Relaxed structures from a DFT study of an O vacancy holding one H in amorphous In-Ga oxide (In:Ga = 2:1)

They can include metastable forms and reference structures, such as a clean host or a free molecule. Learned potentials proposed many of the starting structures, and made any amorphous part.

A periodic cell (Ga24HIn48O107, charge +1), relaxed in HSE06:
180
Lattice="13.1454 0 0 0 13.1454 0 0 0 13.1454" pbc="T T T"
In 7.587 0.932 0.077
Ga 10.753 2.531 0.09
O 11.774 5.899 0.388
O 4.617 6.553 0.398
O 3.378 11.763 0.489
O 9.663 8.207 0.597
O 11.26 10.738 0.597
O 8.934 12.645 0.643
In 12.159 12.67 0.597
O 6.963 5.265 0.792
O 2.341 8.677 0.802
O 5.924 12.885 0.755
O 3.792 1.318 0.917
O 6.378 2.452 0.9
O 1.455 5.664 0.902
O 7.16 9.94 0.93
In 9.172 10.571 0.897
O 0.696 0.894 1.019
O 9.126 2.204 1.182
O 3.841 3.973 1.23
In 7.865 7.187 1.164
In 13.01 4.481 1.487
Ga 12.56 9.74 1.632
In 5.497 11.092 1.669
O 0.984 10.883 1.756
O 11.549 2.831 1.898
In 7.931 3.801 1.944
In 2.433 13.04 1.857
In 10.846 6.819 2.006
O 12.782 7.906 2.037
In 5.252 5.603 2.204
In 5.386 1.223 2.438
O 9.004 5.701 2.407
In 9.237 0.367 2.51
O 4.406 9.558 2.488
O 11.501 13.108 2.533
H 10.854 2.993 2.558
Ga 2.962 3.693 2.816
O 6.564 7.258 2.778
In 2.366 9.551 2.781
In 13.02 1.519 2.94
O 1.155 3.344 2.927
O 9.326 11.321 2.946
O 4.212 12.615 3.115
O 6.299 4.024 3.178
O 12.192 5.509 3.21
O 7.292 1.047 3.297
O 11.886 10.081 3.39
O 9.912 7.929 3.503
O 1.548 0.413 3.73
O 3.998 2.372 3.748
O 3.737 5.165 3.666
Ga 0.256 6.874 3.706
O 6.338 11.12 3.725
Ga 11.078 11.694 3.847
O 1.833 7.907 3.904
In 5.633 8.795 4.04
In 8.275 6.746 4.273
O 1.614 10.622 4.548
O 9.697 0.417 4.557
O 12.187 2.395 4.632
In 8.173 10.715 4.609
Ga 4.762 11.663 4.629
In 10.295 3.918 4.659
Ga 10.905 8.948 4.661
O 1.253 5.684 4.886
O 7.584 8.67 4.945
Ga 0.932 12.24 4.948
In 5.277 3.951 4.979
O 4.609 7.328 5.03
Ga 2.917 6.547 5.11
O 12.431 7.792 5.12
O 12.283 12.476 5.124
In 8.038 1.548 5.162
In 0.385 3.889 5.221
In 3.117 1.324 5.348
O 4.39 10.034 5.303
O 10.224 10.683 5.289
O 6.835 5.666 5.412
O 9.452 5.599 5.748
In 0.983 9.043 5.748
In 11.232 0.963 5.972
O 6.91 3.051 6.029
O 4.302 12.785 6.027
O 1.824 2.816 6.293
O 4.026 5.277 6.33
O 10.088 8.33 6.31
O 11.88 4.609 6.394
O 1.716 13.102 6.412
O 4.495 2.443 6.545
Ga 5.567 6.483 6.455
In 11.216 6.611 6.531
O 9.672 2.436 6.593
O 2.402 7.789 6.584
O 7.521 10.773 6.587
O 7.365 0.573 6.937
In 8.015 4.553 7.029
O 12.652 9.982 7.037
In 3.961 9.146 7.126
In 8.221 8.87 7.162
O 5.914 8.139 7.271
In 10.805 10.951 7.299
Ga 3.153 12.089 7.444
O 12.337 1.859 7.502
O 2.166 10.47 7.513
O 10.262 12.968 7.544
In 3.193 3.928 7.636
Ga 6.024 2.045 7.659
In 6.483 11.994 7.828
Ga 8.95 1.209 7.962
In 1.05 1.35 7.967
O 6.322 5.427 7.962
In 11.235 3.499 8.172
O 4.629 11.102 8.199
Ga 0.652 10.052 8.503
O 7.625 2.564 8.556
O 9.466 4.648 8.635
O 11.259 6.809 8.615
O 9.454 10.078 8.56
O 8.191 7.446 8.723
O 2.583 0.081 8.842
O 5.469 0.676 8.917
O 4.773 3.262 8.983
O 2.123 5.372 8.953
O 2.087 2.757 9.072
O 3.917 8.531 9.175
Ga 9.549 6.388 9.294
In 6.13 7.712 9.293
O 0.674 8.374 9.287
O 10.071 1.912 9.386
Ga 5.761 4.666 9.561
O 12.997 11.238 9.6
O 7.679 12.22 9.565
In 2.428 7.252 9.706
O 12.433 4.056 9.801
Ga 12.278 7.576 9.949
In 3.73 1.655 10.02
Ga 1.117 4.187 9.953
O 6.416 9.611 10.041
Ga 8.978 10.975 10.081
O 0.103 1.029 10.284
O 5.134 6.269 10.325
In 4.399 10.377 10.28
In 11.239 0.558 10.402
In 8.566 3.079 10.433
Ga 6.428 0.22 10.489
In 1.386 12.438 10.486
O 7.201 4.561 10.684
O 10.505 11.836 10.716
O 11.133 8.723 10.855
O 2.437 10.678 10.889
O 9.899 6.405 11.091
O 13.048 6.407 11.139
O 7.781 1.252 11.241
O 5.266 12.093 11.271
In 11.995 10.49 11.445
O 2.557 0.702 11.607
O 1.791 3.713 11.599
In 11.535 4.972 11.615
O 5.072 1.474 11.669
O 8.816 9.899 11.664
O 2.549 7.052 11.788
Ga 9.601 8.099 11.842
O 9.965 3.581 11.93
O 4.658 4.168 11.91
In 6.164 5.714 12.116
In 6.754 9.451 12.081
In 0.824 1.918 12.18
O 7.474 7.478 12.23
O 4.684 9.357 12.245
O 0.248 11.906 12.25
O 11.291 0.934 12.498
Ga 4.305 13.104 12.621
In 2.955 5.103 12.707
O 12.532 3.348 12.828
O 0.017 9.236 12.792
In 1.82 10.466 12.887
Ga 3.718 8.018 12.96
Ga 4.788 2.771 13.107
In 0.505 7.249 13.085

A periodic cell (Ga24HIn48O107, charge +1), relaxed in r2SCAN:
180
Lattice="13.1454 0 0 0 13.1454 0 0 0 13.1454" pbc="T T T"
Ga 4.766 2.757 0.017
In 7.567 0.92 0.126
Ga 10.78 2.631 0.095
O 11.799 5.93 0.321
O 4.665 6.599 0.418
O 9.596 8.202 0.519
O 3.375 11.729 0.475
O 11.245 10.768 0.595
In 12.161 12.689 0.597
O 7.091 5.456 0.829
O 2.327 8.691 0.802
O 5.902 12.872 0.825
O 3.726 1.287 0.922
O 9.044 2.319 0.899
O 1.457 5.667 0.913
O 7.153 9.884 0.902
O 8.933 12.758 0.929
O 0.67 0.923 0.994
O 6.324 2.414 1.044
In 9.163 10.66 0.973
In 7.644 7.58 1.071
O 3.813 3.97 1.239
In 12.983 4.467 1.442
Ga 12.541 9.764 1.659
O 0.98 10.945 1.736
In 5.431 11.054 1.658
In 10.775 6.847 1.85
In 2.306 12.97 1.856
O 11.418 2.919 1.959
In 7.871 3.839 1.953
O 12.762 7.907 2.032
In 5.253 5.703 2.263
O 4.425 9.457 2.45
In 9.605 0.898 2.477
In 5.224 1.166 2.485
O 9.278 5.394 2.597
O 11.543 13.134 2.575
Ga 2.883 3.755 2.801
O 6.637 7.293 2.817
In 2.376 9.582 2.787
In 12.947 1.655 2.902
O 1.092 3.386 2.933
O 9.345 11.107 2.991
O 4.03 12.548 3.118
O 6.21 4.118 3.216
O 12.126 5.505 3.179
O 9.896 8.003 3.318
O 11.915 10.121 3.418
O 8.878 2.661 3.545
O 3.644 5.231 3.63
O 1.401 0.456 3.742
Ga 0.231 6.89 3.67
O 6.269 11.216 3.714
H 6.562 1.011 3.782
O 3.872 2.402 3.755
In 10.512 4.062 3.797
O 1.824 7.928 3.887
Ga 10.941 11.678 3.889
In 5.659 8.788 4.074
In 8.485 6.817 4.341
O 9.542 0.183 4.514
O 1.57 10.662 4.529
O 11.973 2.578 4.598
Ga 10.874 8.911 4.606
In 8.127 10.823 4.63
Ga 4.674 11.639 4.63
O 1.223 5.691 4.818
O 7.588 8.755 4.911
Ga 0.792 12.246 4.93
In 5.159 3.847 4.97
O 4.683 7.232 4.988
In 7.97 1.572 5.13
Ga 2.932 6.529 5.055
O 12.394 7.788 5.085
O 12.14 12.472 5.201
In 3.002 1.285 5.334
In 0.334 3.924 5.326
O 4.304 9.981 5.252
O 9.781 5.227 5.429
O 10.199 10.537 5.37
O 7.106 5.779 5.467
In 0.987 9.034 5.727
In 11.077 1.038 5.925
O 4.209 12.756 6.014
O 6.801 3.066 6.058
O 9.845 7.95 6.056
O 1.775 2.794 6.296
O 4.078 5.221 6.3
Ga 5.674 6.424 6.437
O 1.605 13.062 6.413
In 11.261 6.486 6.489
O 2.417 7.736 6.54
O 4.406 2.361 6.565
O 9.49 2.373 6.579
O 7.455 10.788 6.598
In 8.186 4.467 6.821
O 12.269 4.727 6.805
O 7.246 0.573 6.893
O 12.619 9.91 7.015
In 8.215 8.884 7.118
In 3.957 9.098 7.117
O 5.903 8.114 7.252
In 10.887 11.055 7.297
O 12.285 1.852 7.425
Ga 3.058 12.059 7.407
O 2.12 10.411 7.465
O 10.186 12.994 7.528
In 3.193 3.91 7.638
Ga 5.982 2.041 7.661
In 6.398 12.002 7.823
O 6.439 5.375 7.9
Ga 8.86 1.169 7.983
In 0.988 1.342 7.974
In 11.261 3.502 8.206
O 4.546 11.086 8.162
O 9.486 4.689 8.506
Ga 0.615 10.036 8.483
O 9.509 10.081 8.49
O 7.573 2.451 8.644
O 11.197 6.916 8.569
O 2.545 0.059 8.818
O 8.179 7.543 8.768
O 5.416 0.644 8.958
O 4.803 3.264 8.981
O 2.153 5.357 8.952
O 2.086 2.736 9.067
Ga 9.509 6.405 9.236
O 3.9 8.513 9.181
In 6.119 7.736 9.304
O 0.657 8.385 9.29
O 10.072 1.942 9.357
Ga 5.851 4.672 9.49
O 12.927 11.252 9.533
O 7.711 12.285 9.492
In 2.394 7.242 9.718
O 12.469 4.009 9.85
Ga 12.232 7.608 9.918
O 6.375 9.71 9.908
In 3.732 1.658 10.025
Ga 1.144 4.178 9.951
Ga 8.998 11.012 9.988
In 4.338 10.395 10.229
O 0.095 1.055 10.253
O 5.16 6.233 10.304
In 11.213 0.622 10.438
In 1.339 12.438 10.441
Ga 6.446 0.218 10.492
In 8.565 3.039 10.459
O 7.255 4.576 10.673
O 10.485 11.884 10.706
O 11.083 8.74 10.849
O 2.379 10.661 10.837
O 9.861 6.412 11.04
O 13.075 6.445 11.083
O 7.805 1.199 11.283
O 5.351 12.036 11.331
In 11.942 10.504 11.445
In 11.543 5.02 11.546
O 2.565 0.659 11.59
O 1.87 3.696 11.586
O 8.792 9.992 11.605
O 5.081 1.457 11.715
O 10.037 3.603 11.835
O 2.566 7.063 11.81
Ga 9.487 8.117 11.752
O 4.731 4.168 11.975
In 6.722 9.67 11.951
In 6.225 5.717 12.114
O 7.409 7.62 12.079
In 0.844 1.926 12.168
O 4.667 9.397 12.218
O 0.226 11.919 12.218
O 11.279 0.975 12.531
Ga 4.283 13.091 12.629
In 2.989 5.113 12.717
O 12.566 3.376 12.791
O 13.132 9.253 12.803
In 1.798 10.463 12.852
Ga 3.737 8.049 12.976
In 0.524 7.262 13.067

A periodic cell (Ga24HIn48O107, charge +1), relaxed in HSE06:
180
Lattice="13.1454 0 0 0 13.1454 0 0 0 13.1454" pbc="T T T"
Ga 4.754 2.759 0.028
Ga 10.768 2.634 0.092
In 7.548 0.935 0.155
O 11.79 5.914 0.317
O 4.643 6.588 0.425
O 9.6 8.153 0.514
O 3.351 11.744 0.483
O 11.219 10.781 0.599
In 12.16 12.696 0.598
O 7.072 5.441 0.836
O 2.337 8.7 0.788
O 5.889 12.865 0.831
O 3.719 1.28 0.938
O 9.023 2.354 0.899
O 1.432 5.676 0.88
O 7.179 9.911 0.886
O 0.668 0.918 0.987
In 9.149 10.716 1.011
O 8.898 12.798 0.995
O 6.304 2.408 1.071
In 7.668 7.539 1.073
O 3.786 3.956 1.23
In 12.982 4.465 1.429
Ga 12.526 9.767 1.654
O 0.973 10.925 1.743
In 5.455 11.051 1.665
In 10.777 6.836 1.847
In 2.307 12.979 1.858
O 11.403 2.901 1.963
In 7.849 3.849 1.975
O 12.74 7.909 2.032
In 5.237 5.725 2.275
In 9.639 0.963 2.475
In 5.21 1.149 2.489
O 4.413 9.505 2.489
O 11.544 0.001 2.565
O 9.27 5.402 2.596
Ga 2.879 3.75 2.796
O 6.622 7.316 2.789
In 2.361 9.575 2.772
In 12.954 1.662 2.897
O 1.089 3.38 2.886
O 9.333 11.102 3.021
O 4.023 12.56 3.134
O 6.194 4.155 3.232
O 12.121 5.503 3.157
O 9.903 7.993 3.317
O 11.893 10.137 3.408
O 8.875 2.687 3.552
O 3.615 5.242 3.598
O 1.395 0.454 3.731
Ga 0.215 6.89 3.666
O 6.272 11.227 3.719
H 6.554 1.031 3.788
O 3.867 2.405 3.768
In 10.517 4.074 3.786
O 1.808 7.925 3.868
Ga 10.93 11.701 3.891
In 5.645 8.777 4.083
In 8.5 6.827 4.343
O 9.577 0.226 4.497
O 1.564 10.657 4.53
O 11.994 2.6 4.594
Ga 10.874 8.923 4.588
In 8.111 10.795 4.635
Ga 4.668 11.63 4.626
O 1.208 5.685 4.809
O 7.575 8.747 4.912
Ga 0.799 12.25 4.927
In 5.165 3.817 4.973
Ga 2.923 6.531 5.021
O 4.686 7.199 4.951
In 7.992 1.571 5.133
O 12.39 7.796 5.084
O 12.148 12.488 5.188
In 3.015 1.284 5.343
O 4.342 9.979 5.284
In 0.336 3.929 5.363
O 9.796 5.234 5.413
O 10.196 10.542 5.369
O 7.135 5.804 5.474
In 0.981 9.036 5.716
In 11.102 1.052 5.923
O 9.846 7.953 6.042
O 4.197 12.747 6.01
O 6.824 3.062 6.054
O 1.794 2.803 6.299
O 4.092 5.194 6.277
Ga 5.67 6.408 6.418
O 1.613 13.078 6.404
In 11.256 6.49 6.481
O 2.421 7.753 6.501
O 4.428 2.353 6.566
O 9.507 2.369 6.571
O 7.461 10.771 6.605
In 8.194 4.481 6.798
O 12.261 4.739 6.812
O 7.262 0.565 6.895
O 12.634 9.943 7.011
In 8.238 8.883 7.113
In 3.943 9.103 7.133
O 5.856 8.085 7.247
In 10.884 11.06 7.279
O 12.306 1.874 7.423
Ga 3.071 12.062 7.419
O 2.132 10.421 7.474
O 10.207 13 7.511
In 3.221 3.905 7.641
Ga 6.005 2.03 7.665
In 6.414 11.994 7.826
O 6.446 5.346 7.879
Ga 8.888 1.18 7.968
In 1.004 1.349 7.964
In 11.272 3.511 8.218
O 4.56 11.097 8.181
O 9.505 4.712 8.456
O 11.192 6.946 8.548
Ga 0.624 10.037 8.482
O 9.522 10.089 8.474
O 7.593 2.428 8.653
O 8.167 7.536 8.733
O 2.528 0.06 8.818
O 5.427 0.648 8.965
O 4.812 3.261 8.983
O 2.17 5.354 8.953
O 2.101 2.731 9.063
Ga 9.512 6.416 9.211
O 3.878 8.514 9.188
In 6.108 7.734 9.281
O 0.659 8.374 9.267
O 10.084 1.934 9.367
Ga 5.881 4.661 9.479
O 7.691 12.239 9.513
O 12.961 11.235 9.563
In 2.384 7.238 9.718
O 12.482 4.032 9.844
Ga 1.159 4.17 9.944
Ga 12.231 7.612 9.905
O 6.351 9.676 9.936
In 3.746 1.65 10.025
Ga 9.009 10.993 9.986
O 0.082 1.049 10.293
O 5.208 6.223 10.293
In 4.342 10.389 10.251
Ga 6.441 0.189 10.498
In 11.209 0.622 10.47
In 8.555 2.993 10.481
In 1.343 12.442 10.459
O 7.253 4.528 10.69
O 10.493 11.877 10.695
O 11.108 8.748 10.853
O 2.394 10.681 10.869
O 9.875 6.424 11.009
O 13.053 6.462 11.089
O 7.783 1.173 11.312
O 5.309 12.056 11.323
In 11.951 10.509 11.445
In 11.545 5.017 11.544
O 2.561 0.674 11.582
O 1.856 3.707 11.589
O 8.789 9.944 11.569
O 5.059 1.469 11.732
O 10.049 3.593 11.812
O 2.569 7.056 11.796
Ga 9.523 8.113 11.758
O 4.721 4.175 11.991
In 6.738 9.6 11.959
In 6.222 5.693 12.117
O 7.403 7.579 12.11
In 0.858 1.935 12.173
O 4.685 9.388 12.236
O 0.217 11.913 12.231
O 11.225 0.958 12.554
Ga 4.27 13.094 12.634
In 2.982 5.114 12.723
O 12.559 3.358 12.799
O 13.123 9.257 12.823
In 1.791 10.469 12.866
Ga 3.733 8.039 12.962
In 0.504 7.266 13.059
